Relaxed structures from a DFT study of SiF(CH3)3 adsorbed on Ir(111)

They can include metastable forms and reference structures, such as a clean host or a free molecule. Learned potentials proposed many of the starting structures, and made any amorphous part.

A slab (C3FH9Ir96Si), relaxed in rev-vdW-DF2 with the first 64 atoms held:
110
Lattice="10.9144 0 0 -5.4572 9.4522 0 0 0 30" pbc="T T F"
Ir 1.364 0.788 6
Ir 4.093 0.788 6
Ir 6.822 0.788 6
Ir 9.55 0.788 6
Ir 0 3.151 6
Ir 2.729 3.151 6
Ir 5.457 3.151 6
Ir 8.186 3.151 6
Ir -1.364 5.514 6
Ir 1.364 5.514 6
Ir 4.093 5.514 6
Ir 6.822 5.514 6
Ir -2.729 7.877 6
Ir 0 7.877 6
Ir 2.729 7.877 6
Ir 5.457 7.877 6
Ir 0 0 8.228
Ir 2.729 0 8.228
Ir 5.457 0 8.228
Ir 8.186 0 8.228
Ir -1.364 2.363 8.228
Ir 1.364 2.363 8.228
Ir 4.093 2.363 8.228
Ir 6.822 2.363 8.228
Ir -2.729 4.726 8.228
Ir 0 4.726 8.228
Ir 2.729 4.726 8.228
Ir 5.457 4.726 8.228
Ir -4.093 7.089 8.228
Ir -1.364 7.089 8.228
Ir 1.364 7.089 8.228
Ir 4.093 7.089 8.228
Ir 0 1.575 10.456
Ir 2.729 1.575 10.456
Ir 5.457 1.575 10.456
Ir 8.186 1.575 10.456
Ir -1.364 3.938 10.456
Ir 1.364 3.938 10.456
Ir 4.093 3.938 10.456
Ir 6.822 3.938 10.456
Ir -2.729 6.301 10.456
Ir 0 6.301 10.456
Ir 2.729 6.301 10.456
Ir 5.457 6.301 10.456
Ir -4.093 8.665 10.456
Ir -1.364 8.665 10.456
Ir 1.364 8.665 10.456
Ir 4.093 8.665 10.456
Ir 1.364 0.788 12.684
Ir 4.093 0.788 12.684
Ir 6.822 0.788 12.684
Ir 9.55 0.788 12.684
Ir 0 3.151 12.684
Ir 2.729 3.151 12.684
Ir 5.457 3.151 12.684
Ir 8.186 3.151 12.684
Ir -1.364 5.514 12.684
Ir 1.364 5.514 12.684
Ir 4.093 5.514 12.684
Ir 6.822 5.514 12.684
Ir -2.729 7.877 12.684
Ir 0 7.877 12.684
Ir 2.729 7.877 12.684
Ir 5.457 7.877 12.684
Ir -1.36 2.361 14.904
Ir 1.368 2.361 14.905
Ir 4.097 2.361 14.902
Ir 6.825 2.361 14.902
Ir -2.725 4.724 14.902
Ir 0.004 4.723 14.905
Ir 2.733 4.724 14.901
Ir 5.461 4.724 14.901
Ir -4.089 7.087 14.901
Ir -1.36 7.087 14.902
Ir 1.369 7.087 14.902
Ir 4.097 7.087 14.901
Ir -5.453 9.449 14.901
Ir -2.725 9.45 14.902
Ir 0.004 9.45 14.903
Ir 2.733 9.45 14.902
Ir 0.013 1.564 17.088
Ir 2.745 1.566 17.084
Ir 5.47 1.568 17.085
Ir 8.196 1.566 17.084
Ir -1.354 3.932 17.089
Ir 1.38 3.933 17.088
Ir 4.108 3.93 17.083
Ir 6.832 3.93 17.084
Ir -2.716 6.296 17.084
Ir 0.013 6.297 17.084
Ir 2.742 6.296 17.084
Ir 5.47 6.294 17.085
Ir -4.078 8.655 17.083
Ir -1.351 8.657 17.085
Ir 1.377 8.657 17.085
Ir 4.104 8.655 17.083
H 0.032 1.316 19.638
H -1.534 4.026 19.649
H 1.592 4.037 19.64
C 0.041 1.342 20.748
C 1.573 4.014 20.75
C -1.507 4.006 20.759
H 0.939 0.799 21.078
H 10.067 0.792 21.093
H 2.495 3.512 21.08
H 8.491 3.5 21.097
H -1.536 5.05 21.104
H 1.6 5.058 21.097
Si 0.037 3.119 21.322
F 0.043 3.115 22.946

A slab (C3FH9Ir96Si), relaxed in rev-vdW-DF2 with the first 64 atoms held:
110
Lattice="10.9144 0 0 -5.4572 9.4522 0 0 0 30" pbc="T T F"
Ir 1.364 0.788 6
Ir 4.093 0.788 6
Ir 6.822 0.788 6
Ir 9.55 0.788 6
Ir 0 3.151 6
Ir 2.729 3.151 6
Ir 5.457 3.151 6
Ir 8.186 3.151 6
Ir -1.364 5.514 6
Ir 1.364 5.514 6
Ir 4.093 5.514 6
Ir 6.822 5.514 6
Ir -2.729 7.877 6
Ir 0 7.877 6
Ir 2.729 7.877 6
Ir 5.457 7.877 6
Ir 0 0 8.228
Ir 2.729 0 8.228
Ir 5.457 0 8.228
Ir 8.186 0 8.228
Ir -1.364 2.363 8.228
Ir 1.364 2.363 8.228
Ir 4.093 2.363 8.228
Ir 6.822 2.363 8.228
Ir -2.729 4.726 8.228
Ir 0 4.726 8.228
Ir 2.729 4.726 8.228
Ir 5.457 4.726 8.228
Ir -4.093 7.089 8.228
Ir -1.364 7.089 8.228
Ir 1.364 7.089 8.228
Ir 4.093 7.089 8.228
Ir 0 1.575 10.456
Ir 2.729 1.575 10.456
Ir 5.457 1.575 10.456
Ir 8.186 1.575 10.456
Ir -1.364 3.938 10.456
Ir 1.364 3.938 10.456
Ir 4.093 3.938 10.456
Ir 6.822 3.938 10.456
Ir -2.729 6.301 10.456
Ir 0 6.301 10.456
Ir 2.729 6.301 10.456
Ir 5.457 6.301 10.456
Ir -4.093 8.665 10.456
Ir -1.364 8.665 10.456
Ir 1.364 8.665 10.456
Ir 4.093 8.665 10.456
Ir 1.364 0.788 12.684
Ir 4.093 0.788 12.684
Ir 6.822 0.788 12.684
Ir 9.55 0.788 12.684
Ir 0 3.151 12.684
Ir 2.729 3.151 12.684
Ir 5.457 3.151 12.684
Ir 8.186 3.151 12.684
Ir -1.364 5.514 12.684
Ir 1.364 5.514 12.684
Ir 4.093 5.514 12.684
Ir 6.822 5.514 12.684
Ir -2.729 7.877 12.684
Ir 0 7.877 12.684
Ir 2.729 7.877 12.684
Ir 5.457 7.877 12.684
Ir -1.361 2.36 14.903
Ir 1.368 2.361 14.903
Ir 4.097 2.362 14.907
Ir 6.825 2.361 14.902
Ir -2.724 4.724 14.901
Ir 0.003 4.724 14.901
Ir 2.734 4.723 14.906
Ir 5.46 4.723 14.907
Ir -4.088 7.087 14.9
Ir -1.36 7.087 14.902
Ir 1.367 7.088 14.901
Ir 4.097 7.087 14.902
Ir -5.453 9.45 14.903
Ir -2.724 9.449 14.9
Ir 0.004 9.449 14.901
Ir 2.733 9.45 14.902
Ir 0.013 1.568 17.086
Ir 2.739 1.565 17.083
Ir 5.472 1.563 17.083
Ir 8.2 1.567 17.085
Ir -1.35 3.931 17.084
Ir 1.373 3.93 17.083
Ir 4.105 3.93 17.093
Ir 6.84 3.93 17.084
Ir -2.715 6.295 17.085
Ir 0.013 6.294 17.085
Ir 2.739 6.298 17.083
Ir 5.471 6.299 17.084
Ir -4.08 8.658 17.085
Ir -1.351 8.657 17.085
Ir 1.377 8.657 17.085
Ir 4.106 8.658 17.085
F 3.978 3.857 19.844
H 7.088 3.88 19.84
H 5.578 6.524 19.835
H 6.523 2.492 20.8
C 6.623 3.588 20.799
C 5.088 6.275 20.794
H 4.093 6.745 20.79
Si 4.974 4.428 21.022
H 7.323 3.87 21.602
H 5.684 6.738 21.596
C 4.153 3.963 22.632
H 4.037 2.872 22.715
H 3.155 4.418 22.711
H 4.75 4.306 23.491

A slab (C3FH9Ir96Si), relaxed in rev-vdW-DF2 with the first 64 atoms held:
110
Lattice="10.9144 0 0 -5.4572 9.4522 0 0 0 30" pbc="T T F"
Ir 1.364 0.788 6
Ir 4.093 0.788 6
Ir 6.822 0.788 6
Ir 9.55 0.788 6
Ir 0 3.151 6
Ir 2.729 3.151 6
Ir 5.457 3.151 6
Ir 8.186 3.151 6
Ir -1.364 5.514 6
Ir 1.364 5.514 6
Ir 4.093 5.514 6
Ir 6.822 5.514 6
Ir -2.729 7.877 6
Ir 0 7.877 6
Ir 2.729 7.877 6
Ir 5.457 7.877 6
Ir 0 0 8.228
Ir 2.729 0 8.228
Ir 5.457 0 8.228
Ir 8.186 0 8.228
Ir -1.364 2.363 8.228
Ir 1.364 2.363 8.228
Ir 4.093 2.363 8.228
Ir 6.822 2.363 8.228
Ir -2.729 4.726 8.228
Ir 0 4.726 8.228
Ir 2.729 4.726 8.228
Ir 5.457 4.726 8.228
Ir -4.093 7.089 8.228
Ir -1.364 7.089 8.228
Ir 1.364 7.089 8.228
Ir 4.093 7.089 8.228
Ir 0 1.575 10.456
Ir 2.729 1.575 10.456
Ir 5.457 1.575 10.456
Ir 8.186 1.575 10.456
Ir -1.364 3.938 10.456
Ir 1.364 3.938 10.456
Ir 4.093 3.938 10.456
Ir 6.822 3.938 10.456
Ir -2.729 6.301 10.456
Ir 0 6.301 10.456
Ir 2.729 6.301 10.456
Ir 5.457 6.301 10.456
Ir -4.093 8.665 10.456
Ir -1.364 8.665 10.456
Ir 1.364 8.665 10.456
Ir 4.093 8.665 10.456
Ir 1.364 0.788 12.684
Ir 4.093 0.788 12.684
Ir 6.822 0.788 12.684
Ir 9.55 0.788 12.684
Ir 0 3.151 12.684
Ir 2.729 3.151 12.684
Ir 5.457 3.151 12.684
Ir 8.186 3.151 12.684
Ir -1.364 5.514 12.684
Ir 1.364 5.514 12.684
Ir 4.093 5.514 12.684
Ir 6.822 5.514 12.684
Ir -2.729 7.877 12.684
Ir 0 7.877 12.684
Ir 2.729 7.877 12.684
Ir 5.457 7.877 12.684
Ir -1.36 2.362 14.907
Ir 1.368 2.361 14.902
Ir 4.097 2.36 14.903
Ir 6.825 2.361 14.903
Ir -2.724 4.723 14.906
Ir 0.003 4.723 14.907
Ir 2.733 4.724 14.901
Ir 5.46 4.724 14.901
Ir -4.09 7.088 14.901
Ir -1.361 7.087 14.902
Ir 1.369 7.087 14.901
Ir 4.097 7.087 14.902
Ir -5.453 9.449 14.901
Ir 0.004 9.45 14.903
Ir 2.733 9.449 14.9
Ir -2.725 9.45 14.902
Ir 0.015 1.563 17.083
Ir 2.742 1.567 17.085
Ir 5.47 1.568 17.086
Ir 8.196 1.565 17.083
Ir -1.353 3.93 17.093
Ir 1.383 3.93 17.084
Ir 4.107 3.931 17.085
Ir 6.83 3.93 17.083
Ir -2.718 6.298 17.083
Ir 0.014 6.299 17.084
Ir 2.743 6.295 17.085
Ir 5.47 6.294 17.085
Ir -4.08 8.657 17.085
Ir -1.352 8.658 17.085
Ir 1.377 8.658 17.085
Ir 4.106 8.657 17.085
F -1.492 3.86 19.836
H 1.621 3.852 19.837
H 0.14 6.51 19.844
H 1.035 2.461 20.781
C 1.149 3.556 20.791
C -0.356 6.261 20.799
H -1.346 6.742 20.796
Si -0.49 4.414 21.018
H 1.85 3.821 21.599
H 0.243 6.713 21.607
C -1.318 3.949 22.624
H -1.447 2.859 22.699
H -2.311 4.416 22.705
H -0.718 4.279 23.485

A slab (C3FH9Ir96Si), relaxed in rev-vdW-DF2 with the first 64 atoms held:
110
Lattice="10.9144 0 0 -5.4572 9.4522 0 0 0 30" pbc="T T F"
Ir 1.364 0.788 6
Ir 4.093 0.788 6
Ir 6.822 0.788 6
Ir 9.55 0.788 6
Ir 0 3.151 6
Ir 2.729 3.151 6
Ir 5.457 3.151 6
Ir 8.186 3.151 6
Ir -1.364 5.514 6
Ir 1.364 5.514 6
Ir 4.093 5.514 6
Ir 6.822 5.514 6
Ir -2.729 7.877 6
Ir 0 7.877 6
Ir 2.729 7.877 6
Ir 5.457 7.877 6
Ir 0 0 8.228
Ir 2.729 0 8.228
Ir 5.457 0 8.228
Ir 8.186 0 8.228
Ir -1.364 2.363 8.228
Ir 1.364 2.363 8.228
Ir 4.093 2.363 8.228
Ir 6.822 2.363 8.228
Ir -2.729 4.726 8.228
Ir 0 4.726 8.228
Ir 2.729 4.726 8.228
Ir 5.457 4.726 8.228
Ir -4.093 7.089 8.228
Ir -1.364 7.089 8.228
Ir 1.364 7.089 8.228
Ir 4.093 7.089 8.228
Ir 0 1.575 10.456
Ir 2.729 1.575 10.456
Ir 5.457 1.575 10.456
Ir 8.186 1.575 10.456
Ir -1.364 3.938 10.456
Ir 1.364 3.938 10.456
Ir 4.093 3.938 10.456
Ir 6.822 3.938 10.456
Ir -2.729 6.301 10.456
Ir 0 6.301 10.456
Ir 2.729 6.301 10.456
Ir 5.457 6.301 10.456
Ir -4.093 8.665 10.456
Ir -1.364 8.665 10.456
Ir 1.364 8.665 10.456
Ir 4.093 8.665 10.456
Ir 1.364 0.788 12.684
Ir 4.093 0.788 12.684
Ir 6.822 0.788 12.684
Ir 9.55 0.788 12.684
Ir 0 3.151 12.684
Ir 2.729 3.151 12.684
Ir 5.457 3.151 12.684
Ir 8.186 3.151 12.684
Ir -1.364 5.514 12.684
Ir 1.364 5.514 12.684
Ir 4.093 5.514 12.684
Ir 6.822 5.514 12.684
Ir -2.729 7.877 12.684
Ir 0 7.877 12.684
Ir 2.729 7.877 12.684
Ir 5.457 7.877 12.684
Ir -1.36 2.361 14.903
Ir 1.368 2.36 14.903
Ir 4.097 2.361 14.902
Ir 6.825 2.362 14.907
Ir -2.725 4.724 14.906
Ir 0.005 4.724 14.901
Ir 2.731 4.724 14.9
Ir 5.463 4.723 14.907
Ir -4.089 7.087 14.902
Ir -1.359 7.087 14.9
Ir 1.368 7.087 14.901
Ir 4.096 7.087 14.901
Ir 0.004 9.449 14.9
Ir 2.733 9.449 14.901
Ir -5.453 9.45 14.903
Ir -2.725 9.45 14.903
Ir 0.013 1.568 17.086
Ir 2.74 1.567 17.086
Ir 5.467 1.564 17.084
Ir 8.202 1.564 17.083
Ir -1.347 3.93 17.083
Ir 1.376 3.931 17.084
Ir 4.101 3.931 17.084
Ir 6.835 3.932 17.093
Ir -2.715 6.298 17.082
Ir 0.013 6.294 17.084
Ir 2.741 6.295 17.084
Ir 5.469 6.299 17.083
Ir -4.08 8.657 17.086
Ir -1.352 8.656 17.085
Ir 1.378 8.656 17.084
Ir 4.105 8.657 17.085
H 3.851 3.999 19.839
F 6.965 4.013 19.836
H 5.36 1.354 19.854
H 6.838 1.135 20.821
C 5.845 1.611 20.813
C 4.322 4.305 20.79
H 4.428 5.4 20.771
Si 5.967 3.459 21.021
H 5.242 1.161 21.617
H 3.624 4.042 21.601
C 6.792 3.942 22.624
H 7.789 3.486 22.707
H 6.911 5.034 22.692
H 6.195 3.612 23.488

A slab (C3FH9Ir96Si), relaxed in rev-vdW-DF2 with the first 64 atoms held:
110
Lattice="10.9144 0 0 -5.4572 9.4522 0 0 0 30" pbc="T T F"
Ir 1.364 0.788 6
Ir 4.093 0.788 6
Ir 6.822 0.788 6
Ir 9.55 0.788 6
Ir 0 3.151 6
Ir 2.729 3.151 6
Ir 5.457 3.151 6
Ir 8.186 3.151 6
Ir -1.364 5.514 6
Ir 1.364 5.514 6
Ir 4.093 5.514 6
Ir 6.822 5.514 6
Ir -2.729 7.877 6
Ir 0 7.877 6
Ir 2.729 7.877 6
Ir 5.457 7.877 6
Ir 0 0 8.228
Ir 2.729 0 8.228
Ir 5.457 0 8.228
Ir 8.186 0 8.228
Ir -1.364 2.363 8.228
Ir 1.364 2.363 8.228
Ir 4.093 2.363 8.228
Ir 6.822 2.363 8.228
Ir -2.729 4.726 8.228
Ir 0 4.726 8.228
Ir 2.729 4.726 8.228
Ir 5.457 4.726 8.228
Ir -4.093 7.089 8.228
Ir -1.364 7.089 8.228
Ir 1.364 7.089 8.228
Ir 4.093 7.089 8.228
Ir 0 1.575 10.456
Ir 2.729 1.575 10.456
Ir 5.457 1.575 10.456
Ir 8.186 1.575 10.456
Ir -1.364 3.938 10.456
Ir 1.364 3.938 10.456
Ir 4.093 3.938 10.456
Ir 6.822 3.938 10.456
Ir -2.729 6.301 10.456
Ir 0 6.301 10.456
Ir 2.729 6.301 10.456
Ir 5.457 6.301 10.456
Ir -4.093 8.665 10.456
Ir -1.364 8.665 10.456
Ir 1.364 8.665 10.456
Ir 4.093 8.665 10.456
Ir 1.364 0.788 12.684
Ir 4.093 0.788 12.684
Ir 6.822 0.788 12.684
Ir 9.55 0.788 12.684
Ir 0 3.151 12.684
Ir 2.729 3.151 12.684
Ir 5.457 3.151 12.684
Ir 8.186 3.151 12.684
Ir -1.364 5.514 12.684
Ir 1.364 5.514 12.684
Ir 4.093 5.514 12.684
Ir 6.822 5.514 12.684
Ir -2.729 7.877 12.684
Ir 0 7.877 12.684
Ir 2.729 7.877 12.684
Ir 5.457 7.877 12.684
Ir -1.36 2.36 14.902
Ir 1.368 2.362 14.906
Ir 4.097 2.361 14.903
Ir 6.825 2.36 14.903
Ir -2.725 4.724 14.901
Ir 0.005 4.723 14.907
Ir 2.731 4.723 14.907
Ir 5.462 4.724 14.901
Ir -4.089 7.087 14.901
Ir -1.361 7.088 14.901
Ir 1.368 7.087 14.902
Ir 4.098 7.087 14.9
Ir -5.453 9.449 14.9
Ir -2.725 9.449 14.901
Ir 2.732 9.45 14.903
Ir 0.004 9.45 14.903
Ir 0.01 1.565 17.082
Ir 2.744 1.565 17.083
Ir 5.47 1.568 17.086
Ir 8.199 1.568 17.086
Ir -1.357 3.929 17.083
Ir 1.377 3.93 17.093
Ir 4.111 3.93 17.083
Ir 6.834 3.931 17.085
Ir -2.717 6.294 17.084
Ir 0.011 6.299 17.084
Ir 2.744 6.299 17.084
Ir 5.471 6.294 17.084
Ir -4.08 8.657 17.084
Ir -1.352 8.658 17.084
Ir 1.377 8.659 17.086
Ir 4.106 8.658 17.085
F 1.374 3.785 19.842
H -0.135 6.505 19.837
H 2.911 6.489 19.846
H -1.071 5.329 20.789
H 3.828 5.302 20.803
C 2.93 5.938 20.803
C -0.165 5.955 20.794
Si 1.376 4.931 21.023
H -0.268 6.701 21.599
H 3.036 6.682 21.608
C 1.366 3.983 22.63
H 0.472 3.347 22.706
H 2.252 3.337 22.712
H 1.367 4.67 23.49
